Relaxed structures from a DFT study of interstitial Cl in amorphous In-Ga oxide (In:Ga = 2:1)

They can include metastable forms and reference structures, such as a clean host or a free molecule. Learned potentials proposed many of the starting structures, and made any amorphous part.

A periodic cell (ClGa24In48O108, charge -1), relaxed in r2SCAN:
181
Lattice="13.2072 0 0 0 13.2072 0 0 0 13.2072" pbc="T T T"
In 2.755 8.212 0.033
O 4.31 11.862 0.123
O 12.871 3.816 0.181
Ga 1.485 0.253 0.335
O 4.856 7.848 0.327
O 9.709 11.497 0.309
O 12.957 0.962 0.366
In 1.576 4.929 0.407
O 3.65 3.891 0.581
In 4.796 5.759 0.587
O 0.74 8.909 0.575
Ga 11.447 4.882 0.734
In 11.27 12.831 0.769
O 9.989 1.24 1.043
O 6.532 9.917 1.038
O 2.758 6.476 1.197
In 7.887 11.436 1.222
O 1.645 11.774 1.171
In 6.853 3.023 1.292
O 11.943 6.557 1.29
Ga 3.37 11.2 1.512
O 5.204 1.664 1.737
O 8.701 7.536 1.738
O 6.164 4.882 1.848
In 13.198 10.534 1.765
O 1.844 1.176 2.023
In 13.048 2.44 1.955
O 3.354 9.387 1.96
Cl 9.147 4.484 2.089
In 3.338 2.782 2.312
O 1.454 3.889 2.299
O 11.827 4.13 2.402
In 5.404 8.937 2.361
O 11.992 12.007 2.545
O 7.481 12.81 2.744
In 7.562 6.195 2.89
Ga 9.493 8.74 2.87
O 8.96 10.438 2.858
In 9.441 1.341 3.045
Ga 11.976 6.756 3.075
O 3.86 12.067 3.113
O 7.578 2.298 3.185
O 11.297 8.515 3.242
O 5.745 7.162 3.253
Ga 2.45 0.087 3.408
O 11.645 1.599 3.377
In 5.895 0.779 3.513
In 2.19 8.293 3.514
O 0.802 9.82 3.481
O 0.522 6.846 3.556
O 3.617 1.398 4.028
O 3.636 4.146 3.97
In 1.595 5.129 4.061
O 6.296 9.941 4.093
In 11.302 3.714 4.339
O 10.893 5.877 4.323
O 8.64 7.853 4.398
In 8.121 11.607 4.364
In 12.037 12.913 4.423
O 1.055 12.949 4.539
In 4.87 5.819 4.578
O 2.996 6.714 4.627
O 9.649 13.072 4.554
O 0.114 3.701 4.782
O 7.017 5.263 4.836
In 12.541 9.36 4.822
O 3.389 9.547 4.844
In 4.742 11.151 5.011
O 9.674 2.726 5.104
O 5.863 2.14 5.173
In 7.652 3.232 5.239
O 6.354 12.681 5.234
Ga 7.233 8.841 5.306
Ga 10.057 7.055 5.447
O 11.624 11.069 5.436
In 3.917 2.822 5.656
O 0.899 8.422 5.987
O 8.328 10.229 6.007
O 11.28 8.253 6.14
O 3.805 12.722 6.234
In 1.894 0.242 6.34
O 11.859 0.692 6.274
O 6.316 7.596 6.287
Ga 2.538 9.159 6.391
In 9.767 0.787 6.461
O 2.062 2.326 6.514
Ga 0.7 3.551 6.497
O 4.455 4.839 6.476
O 1.264 5.322 6.52
Ga 6.106 0.843 6.628
Ga 7.252 5.982 6.759
O 8.985 6.569 6.839
O 7.851 1.513 6.926
O 5.478 10.375 6.918
In 10.478 10.367 7.014
O 7.453 4.104 7.208
O 11.562 5.66 7.206
In 13.006 7.152 7.212
O 2.146 10.7 7.319
In 2.931 6.088 7.428
O 4.843 2.084 7.521
O 3.576 8.084 7.555
O 9.366 12.131 7.66
O 12.715 3.056 7.776
In 7.367 11.251 7.783
In 4.054 11.567 8.002
O 12.374 10.175 8.134
O 5.987 12.85 8.121
O 0.906 13.048 8.08
In 12.368 1.063 8.255
In 5.421 4.111 8.29
In 5.559 8.46 8.273
Ga 0.634 11.23 8.335
O 10.193 1.594 8.459
Ga 11.774 4.426 8.525
O 6.433 6.095 8.482
In 10.045 6.842 8.592
O 10.036 9.032 8.551
In 8.482 2.856 8.68
O 1.408 7.224 8.671
O 7.295 9.413 8.729
O 3.776 5.227 9.112
O 10.044 4.515 9.214
O 11.995 7.418 9.168
In 5.044 1.097 9.449
O 4.214 10.01 9.421
O 11.837 12.699 9.538
O 6.471 2.717 9.554
In 2.51 8.868 9.627
Ga 11.79 9.239 9.674
O 3.395 12.731 9.654
In 9.756 13.062 9.77
O 1.242 10.489 9.874
O 12.771 4.833 10
O 8.227 11.716 10.11
In 8.742 9.492 10.171
O 0.157 1.62 10.346
O 3.61 2.384 10.283
O 8.988 7.171 10.36
O 5.398 7.602 10.381
In 7.093 6.24 10.514
In 0.431 6.689 10.469
In 2.163 0.909 10.614
Ga 4.055 6.303 10.572
O 8.544 1.488 10.74
O 10.694 10.313 10.739
O 8.009 4.351 10.787
Ga 9.839 4.455 11.127
O 2.602 7.307 11.111
O 5.531 13.093 11.068
Ga 12.47 0.14 11.174
O 12.945 8.673 11.203
In 4.181 11.251 11.227
Ga 7.162 2.728 11.371
In 13.076 3.379 11.412
O 6.116 10.475 11.394
Ga 7.053 12.08 11.457
O 10.836 3.003 11.635
O 4.751 5.085 11.735
O 0.901 12.636 11.705
O 10.761 0.238 11.828
O 1.919 3.923 11.778
Ga 3.769 3.372 11.908
In 0.727 10.461 11.909
O 2.754 9.908 12.007
O 8.557 9.284 12.232
Ga 9.663 1.727 12.426
O 5.58 2.545 12.355
O 10.35 5.534 12.535
O 0.345 6.322 12.482
O 7.201 6.761 12.546
In 6.42 8.758 12.467
O 2.912 1.048 12.628
Ga 10.52 10.196 12.564
In 9.213 7.306 12.877
O 8.175 2.775 12.967
In 5.102 0.574 13.088
Ga 12.604 7.769 13.134
O 12.266 11.04 13.072
O 7.165 12.896 13.083
O 10.924 8.524 13.2

A periodic cell (ClGa24In48O108, charge -1), relaxed in HSE06:
181
Lattice="13.2072 0 0 0 13.2072 0 0 0 13.2072" pbc="T T T"
In 2.768 8.208 0.039
O 12.907 3.806 0.145
O 4.32 11.845 0.153
Ga 1.476 0.225 0.341
O 4.858 7.825 0.313
O 9.696 11.454 0.333
O 12.951 0.926 0.392
In 1.593 4.902 0.352
O 3.645 3.855 0.562
In 4.774 5.735 0.579
O 0.75 8.896 0.576
Ga 11.487 4.874 0.696
In 11.243 12.798 0.784
O 6.591 9.823 1.048
O 9.996 1.226 1.087
O 2.758 6.435 1.131
O 1.635 11.732 1.137
In 7.857 11.412 1.221
In 6.876 3.013 1.327
O 11.989 6.531 1.29
Ga 3.358 11.196 1.533
O 5.212 1.679 1.727
O 6.164 4.878 1.814
O 8.714 7.527 1.758
In 13.187 10.523 1.769
In 13.05 2.411 1.922
O 1.85 1.153 2.028
O 3.363 9.375 1.976
Cl 9.107 4.501 2.149
In 3.336 2.759 2.286
O 1.443 3.868 2.257
O 11.73 4.006 2.318
In 5.406 8.928 2.368
O 12.007 12.012 2.552
O 7.179 12.612 2.747
In 7.533 6.201 2.881
Ga 9.472 8.761 2.882
O 8.933 10.452 2.876
In 9.578 1.503 3.096
Ga 11.995 6.847 3.051
O 3.79 12.041 3.148
O 7.603 2.218 3.177
O 11.29 8.569 3.231
O 5.729 7.149 3.253
Ga 2.435 0.093 3.437
O 11.739 1.607 3.432
In 5.863 0.783 3.521
O 0.54 6.883 3.526
O 0.771 9.831 3.492
In 2.186 8.345 3.568
O 3.63 4.136 3.939
In 1.622 5.157 3.94
O 3.626 1.397 4.021
O 6.242 9.906 4.12
In 11.356 3.803 4.322
O 10.936 5.924 4.286
In 8.074 11.64 4.347
O 8.648 7.875 4.41
In 12.049 12.909 4.428
O 9.583 13.124 4.502
In 4.854 5.801 4.567
O 2.991 6.699 4.553
O 1.048 12.986 4.579
O 0.147 3.844 4.795
O 6.992 5.265 4.83
In 12.533 9.38 4.849
O 3.36 9.568 4.89
O 9.704 2.798 5.011
In 4.728 11.156 5.03
O 5.861 2.166 5.156
In 7.663 3.231 5.205
Ga 7.238 8.856 5.316
O 6.32 12.695 5.277
Ga 10.071 7.069 5.431
O 11.59 11.075 5.43
In 3.923 2.836 5.638
O 0.899 8.433 5.998
O 8.3 10.273 5.993
O 11.296 8.249 6.133
O 11.794 0.65 6.283
O 6.368 7.62 6.34
O 3.765 12.707 6.259
In 1.896 0.287 6.364
Ga 2.539 9.149 6.444
In 9.73 0.739 6.453
O 2.06 2.366 6.478
Ga 0.72 3.614 6.509
O 4.435 4.84 6.467
Ga 6.109 0.864 6.628
O 1.244 5.372 6.679
Ga 7.271 5.982 6.753
O 9.014 6.539 6.816
O 7.859 1.536 6.867
O 5.453 10.398 6.944
In 10.468 10.402 7.024
O 7.481 4.094 7.164
O 11.566 5.681 7.221
In 13.045 7.139 7.22
O 2.153 10.675 7.38
O 4.847 2.092 7.514
In 2.956 6.085 7.494
O 3.616 8.053 7.527
O 12.692 3.05 7.73
O 9.334 12.136 7.663
In 7.346 11.266 7.767
In 4.04 11.576 8.025
O 12.353 10.231 8.141
O 5.991 12.873 8.129
O 0.867 13.055 8.058
In 12.331 1.068 8.236
In 5.443 4.096 8.266
In 5.553 8.501 8.278
Ga 0.64 11.239 8.344
O 10.146 1.598 8.439
Ga 11.775 4.423 8.512
O 6.464 6.019 8.477
O 10.037 9.047 8.523
In 8.489 2.89 8.642
In 10.078 6.87 8.552
O 1.439 7.3 8.709
O 7.28 9.459 8.749
O 3.813 5.201 9.131
O 12.018 7.449 9.147
O 10.059 4.49 9.221
O 4.197 10.01 9.44
In 5.058 1.095 9.462
O 6.508 2.702 9.53
O 11.785 12.766 9.555
In 2.497 8.905 9.719
Ga 11.819 9.257 9.67
O 3.387 12.725 9.671
In 9.724 13.105 9.796
O 1.188 10.497 9.9
O 12.801 4.838 9.963
In 8.762 9.488 10.149
O 8.249 11.717 10.137
O 3.614 2.351 10.281
O 9.005 7.17 10.291
O 5.431 7.579 10.338
O 0.172 1.625 10.354
In 7.137 6.241 10.477
In 0.436 6.702 10.453
In 2.166 0.896 10.641
Ga 4.087 6.301 10.576
O 10.707 10.283 10.745
O 8.566 1.485 10.787
O 8.019 4.344 10.794
Ga 9.843 4.438 11.13
O 2.636 7.297 11.131
O 5.525 13.063 11.069
Ga 12.455 0.172 11.185
O 12.964 8.668 11.21
In 4.19 11.247 11.254
Ga 7.182 2.72 11.373
In 13.101 3.398 11.376
O 6.108 10.456 11.429
Ga 7.05 12.055 11.459
O 10.848 3.006 11.663
O 1.941 3.903 11.744
O 4.755 5.078 11.745
O 0.867 12.636 11.708
O 10.764 0.241 11.877
Ga 3.797 3.365 11.885
In 0.714 10.471 11.936
O 2.742 9.898 11.988
O 8.581 9.255 12.201
O 5.582 2.505 12.31
O 0.325 6.296 12.445
Ga 9.674 1.735 12.467
O 10.338 5.52 12.547
O 7.237 6.768 12.5
In 6.436 8.731 12.467
O 2.909 0.995 12.636
Ga 10.502 10.163 12.566
In 9.221 7.296 12.902
O 8.17 2.77 12.991
In 5.118 0.558 13.096
Ga 12.623 7.759 13.114
O 12.25 11.008 13.096
O 7.16 12.869 13.08
O 10.935 8.491 13.193

A periodic cell (Ga24In48O108), relaxed in r2SCAN:
180
Lattice="13.2072 0 0 0 13.2072 0 0 0 13.2072" pbc="T T T"
Ga 12.591 7.634 0.102
In 2.736 8.2 0.065
O 4.342 11.868 0.093
Ga 1.537 0.229 0.275
O 12.99 0.928 0.29
O 4.785 7.694 0.279
O 9.707 11.372 0.298
In 5.388 5.706 0.394
O 12.706 3.818 0.488
O 0.678 8.906 0.544
In 1.59 5.083 0.6
O 3.817 4.18 0.683
In 11.234 12.765 0.735
Ga 11.138 4.75 0.894
O 9.96 1.145 1.007
O 6.559 9.753 0.99
In 7.834 11.363 1.158
O 1.705 11.818 1.225
In 6.974 2.829 1.282
O 11.977 6.341 1.435
Ga 3.442 11.227 1.512
O 2.352 6.791 1.588
O 5.217 1.687 1.734
O 6.745 4.821 1.674
O 8.898 7.335 1.785
In 0.044 10.562 1.758
In 13.201 2.326 1.933
O 3.428 9.425 1.899
O 1.908 1.236 1.952
In 3.412 2.887 2.308
O 10.397 3.906 2.344
O 1.445 3.918 2.375
In 5.413 8.85 2.361
O 12.054 12.06 2.512
O 7.187 12.607 2.692
O 8.908 10.41 2.817
Ga 9.498 8.737 2.851
In 9.688 1.694 2.978
In 7.715 6.136 2.989
Ga 11.955 6.881 3.148
O 5.773 6.974 3.059
O 3.917 12.138 3.1
O 7.7 2.296 3.172
O 11.316 8.62 3.194
In 2.201 8.198 3.342
Ga 2.466 0.127 3.354
O 11.834 1.729 3.369
O 0.844 9.765 3.439
In 5.807 0.702 3.512
O 0.421 6.884 3.818
O 3.614 1.455 3.986
O 3.689 4.224 3.974
In 1.637 5.202 4.144
O 6.251 9.856 4.059
In 11.265 3.862 4.307
O 10.772 5.944 4.26
In 8.179 11.696 4.295
O 8.636 7.871 4.388
In 12.053 12.929 4.399
O 9.691 13.201 4.403
O 1.08 12.973 4.486
In 4.91 5.925 4.632
O 0.042 3.829 4.743
O 3.013 6.781 4.713
O 7.108 5.222 4.824
In 12.615 9.378 4.835
O 3.393 9.542 4.755
In 4.763 11.127 4.978
O 5.87 2.107 5.133
O 9.729 2.777 5.132
In 7.673 3.171 5.259
Ga 7.232 8.877 5.299
O 6.405 12.648 5.266
O 11.626 11.074 5.393
Ga 10.033 7.11 5.473
In 3.941 2.858 5.635
O 8.338 10.267 5.945
O 11.303 8.259 6.114
O 0.885 8.492 6.093
O 11.871 0.698 6.243
O 6.3 7.547 6.183
O 3.87 12.761 6.199
In 1.933 0.234 6.298
Ga 2.566 9.177 6.317
In 9.781 0.793 6.402
O 2.042 2.337 6.388
Ga 0.666 3.545 6.447
O 4.505 4.86 6.475
O 1.311 5.293 6.493
Ga 6.096 0.821 6.613
Ga 7.271 5.971 6.752
O 7.858 1.515 6.892
O 8.994 6.579 6.862
O 5.491 10.358 6.894
In 10.503 10.366 6.994
O 7.455 4.106 7.227
O 11.618 5.6 7.224
In 13.031 7.12 7.201
O 2.178 10.764 7.218
In 2.953 6.112 7.407
O 4.844 2.104 7.506
O 3.578 8.114 7.54
O 9.393 12.136 7.618
In 7.383 11.264 7.733
O 12.775 3.05 7.805
In 4.068 11.582 7.977
O 0.924 13.072 8.038
O 12.387 10.22 8.134
O 5.995 12.852 8.124
In 12.382 1.062 8.236
In 5.557 8.485 8.248
In 5.424 4.118 8.302
Ga 0.683 11.241 8.293
O 10.203 1.581 8.426
O 6.421 6.151 8.448
O 10.057 9.012 8.532
Ga 11.856 4.414 8.604
In 10.071 6.798 8.611
In 8.499 2.836 8.674
O 1.431 7.179 8.685
O 7.318 9.406 8.679
O 3.79 5.26 9.099
O 12.006 7.383 9.148
O 10.103 4.514 9.252
In 5.029 1.128 9.439
O 4.211 10.017 9.4
O 6.478 2.713 9.554
In 2.509 8.845 9.613
Ga 11.809 9.225 9.633
O 11.886 12.739 9.563
O 3.405 12.788 9.623
In 9.794 13.05 9.747
O 1.353 10.548 9.828
O 12.82 4.795 10.116
In 8.75 9.486 10.149
O 8.252 11.71 10.078
O 3.626 2.46 10.34
O 0.184 1.695 10.449
O 8.998 7.13 10.377
O 5.419 7.619 10.408
In 7.102 6.223 10.452
In 0.426 6.698 10.493
In 2.178 0.969 10.609
Ga 4.064 6.309 10.578
O 8.575 1.501 10.719
O 10.695 10.254 10.743
O 8.017 4.345 10.75
O 2.603 7.278 11.144
O 13.01 8.702 11.079
O 5.543 13.129 11.051
Ga 12.517 0.188 11.213
Ga 9.836 4.433 11.151
In 4.152 11.274 11.194
Ga 7.19 2.731 11.364
O 6.096 10.505 11.365
Ga 7.056 12.095 11.403
In 13.055 3.407 11.648
O 4.84 5.03 11.629
O 10.877 3.01 11.676
O 0.96 12.622 11.689
O 10.774 0.21 11.82
In 0.738 10.44 11.85
Ga 3.788 3.407 12
O 2.767 9.891 12.013
O 1.897 3.863 12.103
O 8.472 9.184 12.19
Ga 9.701 1.699 12.407
O 5.641 2.569 12.419
In 6.308 8.732 12.369
O 0.328 6.279 12.518
O 7.12 6.686 12.538
O 2.972 1.072 12.619
O 10.21 5.471 12.641
Ga 10.612 10.127 12.563
In 9.153 7.285 12.848
O 8.282 2.828 12.937
O 7.206 12.891 13.043
In 5.131 0.569 13.077
O 12.293 11.027 13.053
O 10.941 8.414 13.173
